Relaxed structures: P6/mmm LaCu2(10-11) on P63mc AlN(10-10)

4 cells of LaCu2(10-11) on 6 of AlN(10-10), with [2-1-1-3] along [1-21-3]; the film is strained by +4.7% and −3.5% in the plane and −0.7% along its normal. The learned potential PET-MAD placed the film on the substrate, for up to three pairs of terminations. DFT then relaxed up to 6 Å on each side of the interface, with the rest of the substrate held and the rest of the film rigid, and the same atoms of each slab alone.

The interface (84 Al, 40 Cu, 20 La and 84 N atoms), relaxed in r2SCAN+rVV10:
228
Lattice="3.1016 4.9718 0 -12.4063 9.9436 0 0 0 43.2" pbc="T T F"
N -3.103 3.088 6.677
N -0.002 3.088 6.677
N -9.306 8.06 6.677
N -6.205 8.06 6.677
N -3.103 8.06 6.677
N -9.306 13.031 6.677
Al -3.104 4.838 6.874
Al -0.003 4.838 6.874
Al -9.308 9.81 6.874
Al -6.206 9.81 6.874
Al -3.104 9.81 6.874
Al -9.308 14.782 6.874
Al -1.552 2.504 7.444
Al 1.55 2.504 7.444
Al -7.755 7.476 7.444
Al -4.653 7.476 7.444
Al -1.552 7.476 7.444
Al -7.755 12.448 7.444
N -4.655 5.576 7.507
N -1.553 5.576 7.507
N 1.548 5.576 7.507
N -10.858 10.548 7.507
N -7.757 10.548 7.507
N -4.655 10.548 7.507
N -1.552 3.065 9.317
N 1.55 3.065 9.317
N -7.755 8.037 9.317
N -4.654 8.037 9.317
N -1.552 8.037 9.317
N -7.755 13.008 9.317
Al -4.654 4.949 9.353
Al -1.552 4.949 9.353
Al 1.55 4.949 9.353
Al -10.857 9.921 9.353
Al -7.755 9.921 9.353
Al -4.654 9.921 9.353
N -0.002 0.586 10.203
Al -3.103 2.49 10.199
Al -0.001 2.49 10.199
N -6.205 5.558 10.203
N -3.103 5.558 10.203
N -0.002 5.558 10.203
Al -9.306 7.461 10.199
Al -6.204 7.461 10.199
Al -3.103 7.461 10.199
N -9.306 10.53 10.203
N -6.205 10.53 10.203
Al -9.306 12.433 10.199
N -3.102 3.066 11.998
N 0 3.066 11.998
Al -3.102 4.963 11.998
Al 0 4.963 11.998
N -9.305 8.038 11.998
N -6.203 8.038 11.998
N -3.102 8.038 11.998
Al -9.305 9.935 11.998
Al -6.203 9.935 11.998
Al -3.102 9.935 11.998
N -9.305 13.01 11.998
Al -9.305 14.907 11.998
Al -1.551 2.478 12.893
N -4.652 5.552 12.893
N -1.551 5.552 12.893
N 1.551 5.552 12.893
Al -7.754 7.449 12.893
Al -4.652 7.449 12.893
Al -1.551 7.449 12.893
N -10.855 10.524 12.893
N -7.754 10.524 12.893
N -4.652 10.524 12.893
Al -10.855 12.421 12.893
Al -7.754 12.421 12.893
N -1.551 3.066 14.684
N 1.551 3.066 14.684
Al -4.652 4.963 14.684
Al -1.551 4.963 14.684
Al 1.551 4.963 14.684
N -7.754 8.038 14.684
N -4.652 8.038 14.684
N -1.551 8.038 14.684
Al -10.856 9.935 14.684
Al -7.754 9.935 14.684
Al -4.652 9.935 14.684
N -7.754 13.01 14.684
N 0 0.58 15.579
Al 0 2.478 15.579
N -6.203 5.552 15.579
N -3.102 5.552 15.579
N 0 5.552 15.579
Al -6.203 7.449 15.579
Al -3.102 7.449 15.579
Al 0 7.449 15.579
N -9.305 10.524 15.579
N -6.203 10.524 15.579
Al -9.305 12.421 15.579
Al -6.203 12.421 15.579
N -3.102 3.066 17.37
N 0 3.066 17.37
Al -3.102 4.963 17.37
Al 0 4.963 17.37
N -9.305 8.038 17.37
N -6.203 8.038 17.37
N -3.102 8.038 17.37
Al -9.305 9.935 17.37
Al -6.203 9.935 17.37
Al -3.102 9.935 17.37
N -9.305 13.01 17.37
Al -9.305 14.907 17.37
Al -1.551 2.478 18.265
N -4.652 5.552 18.265
N -1.551 5.552 18.265
N 1.551 5.552 18.265
Al -7.754 7.449 18.265
Al -4.652 7.449 18.265
Al -1.551 7.449 18.265
N -10.855 10.524 18.265
N -7.754 10.524 18.265
N -4.652 10.524 18.265
Al -10.855 12.421 18.265
Al -7.754 12.421 18.265
N -4.654 8.045 20.045
Al -7.739 9.925 20.049
N -1.526 3.066 20.065
N 1.549 3.071 20.072
Al -4.639 4.969 20.055
Al -1.542 4.97 20.063
Al 1.557 4.975 20.081
N -7.756 8.029 20.067
N -1.542 8.044 20.055
Al -10.866 9.938 20.052
Al -4.652 9.937 20.054
N -7.74 13.009 20.055
Al -3.084 2.478 20.929
N -6.198 5.554 20.93
N -3.093 5.578 20.939
Al -6.191 7.443 20.94
Al -3.107 7.46 20.932
N -9.299 10.521 20.905
Al -9.294 12.417 20.918
N 0.014 0.586 20.984
Al 0.009 2.481 21
N -0.002 5.549 20.977
N -6.2 10.507 20.968
Al -6.201 12.391 20.953
N -3.048 3.164 22.673
Al -6.21 4.978 22.718
N -6.179 8.017 22.735
N -3.14 8.062 22.728
Al -9.3 9.905 22.658
N -9.263 13.002 22.706
Al -0.002 5.011 22.82
Al -3.058 5.052 22.757
N -9.321 8.01 22.784
Al -12.38 9.93 22.814
Al -6.192 9.904 22.793
N 0.035 3.092 22.876
Al -1.511 7.605 23.521
Al -1.604 2.5 23.646
N -4.658 5.524 23.614
N 1.568 5.615 23.573
Al -7.734 7.426 23.618
N -7.785 10.422 23.606
N -10.791 10.475 23.631
N -4.633 10.53 23.631
Al -10.745 12.329 23.589
Al -7.771 12.266 23.595
N -1.541 5.726 23.656
Al -4.663 7.402 23.688
Cu -4.423 4.497 25.353
Cu 1.212 5.723 25.497
Cu -6.676 8.489 25.65
La -9.572 9.565 25.675
Cu -9.088 12.604 25.689
La -4.061 10.193 25.935
Cu -7.08 11.16 25.992
La -1.886 5.972 26.068
Cu -2.655 3.015 26.187
Cu -4.728 7.09 26.273
La 0.294 2.732 26.445
Cu 2.795 4.613 26.817
Cu -5.802 11.712 28.035
Cu -3.558 7.849 28.271
Cu -11.144 10.477 28.346
Cu -1.373 4.045 28.407
La -4.242 4.661 28.614
La -6.48 8.501 28.567
La -8.683 12.246 28.645
La 1.184 5.986 28.774
Cu -9.365 9.005 29.087
Cu -4.059 10.264 29.119
Cu -1.782 6.433 29.223
Cu 0.64 2.766 29.267
Cu 2.044 3.821 30.894
Cu -5.71 6.307 30.894
Cu -0.282 7.55 30.894
Cu -8.036 10.036 30.894
La -0.911 4.362 31.331
La -3.237 8.091 31.331
La -10.991 10.576 31.331
La -5.563 11.819 31.331
Cu -3.866 4.904 31.77
Cu 1.562 6.147 31.77
Cu -6.192 8.633 31.77
Cu -8.518 12.362 31.77
Cu -0.208 2.119 33.66
Cu -2.534 5.848 33.66
Cu -10.288 8.334 33.66
Cu -4.86 9.577 33.66
La -3.16 2.721 33.851
La 2.267 3.964 33.851
La -5.487 6.449 33.851
La -7.813 10.178 33.851
Cu -0.7 4.427 34.62
Cu -8.454 6.913 34.62
Cu -3.026 8.156 34.62
Cu -10.78 10.642 34.62
Cu -4.44 4.481 36.028
Cu 0.987 5.724 36.028
Cu -6.767 8.21 36.028
Cu -9.093 11.939 36.028
La 0.404 2.488 36.635
Cu -2.471 3.157 36.582
La -1.922 6.217 36.635
Cu -4.797 6.886 36.582
La -9.676 8.703 36.635
La -4.248 9.946 36.635
Cu -7.124 10.615 36.582
Cu -9.45 14.343 36.582

The strained slab of P6/mmm LaCu2(10-11) alone (40 Cu and 20 La atoms), relaxed in r2SCAN+rVV10:
60
Lattice="3.1016 4.9718 0 -12.4063 9.9436 0 0 0 24" pbc="T T F"
Cu -4.268 4.58 6.529
Cu 1.16 5.823 6.529
Cu -6.594 8.309 6.529
Cu -8.92 12.038 6.529
La 0.565 2.698 6.75
La -1.762 6.427 6.75
La -9.516 8.913 6.75
La -4.088 10.156 6.75
Cu -2.393 3.189 7.151
Cu -4.719 6.918 7.151
Cu -7.045 10.646 7.151
Cu -9.372 14.375 7.151
Cu -0.95 4.314 8.819
Cu -3.276 8.043 8.819
Cu -11.03 10.529 8.819
Cu -5.602 11.772 8.819
La -3.934 4.802 9.367
La 1.494 6.045 9.367
La -6.26 8.531 9.367
La -8.586 12.26 9.367
Cu 0.855 2.876 9.759
Cu -1.472 6.605 9.758
Cu -9.226 9.091 9.758
Cu -3.798 10.334 9.758
Cu -3.172 2.644 11.552
Cu 2.256 3.887 11.552
Cu -5.498 6.373 11.552
Cu -7.824 10.102 11.552
La -0.699 4.428 11.989
La -8.453 6.914 11.989
La -3.026 8.157 11.989
La -10.78 10.643 11.989
Cu -1.328 1.242 12.428
Cu -3.654 4.971 12.428
Cu -5.981 8.7 12.428
Cu -8.307 12.429 12.428
Cu 0.004 2.186 14.318
Cu -2.322 5.915 14.318
Cu -10.076 8.401 14.318
Cu -4.648 9.644 14.318
La -2.949 2.787 14.509
La 2.479 4.03 14.509
La -5.275 6.516 14.509
La -7.601 10.245 14.509
Cu -0.489 4.494 15.278
Cu -8.243 6.98 15.278
Cu -2.815 8.223 15.278
Cu -10.569 10.709 15.278
Cu -4.229 4.548 16.686
Cu 1.199 5.791 16.686
Cu -6.555 8.277 16.686
Cu -8.881 12.005 16.686
Cu -2.26 3.224 17.24
Cu -4.586 6.952 17.24
Cu -6.912 10.681 17.24
Cu -9.238 14.41 17.24
La 0.616 2.555 17.293
La -1.71 6.284 17.293
La -9.464 8.77 17.293
La -4.036 10.013 17.293
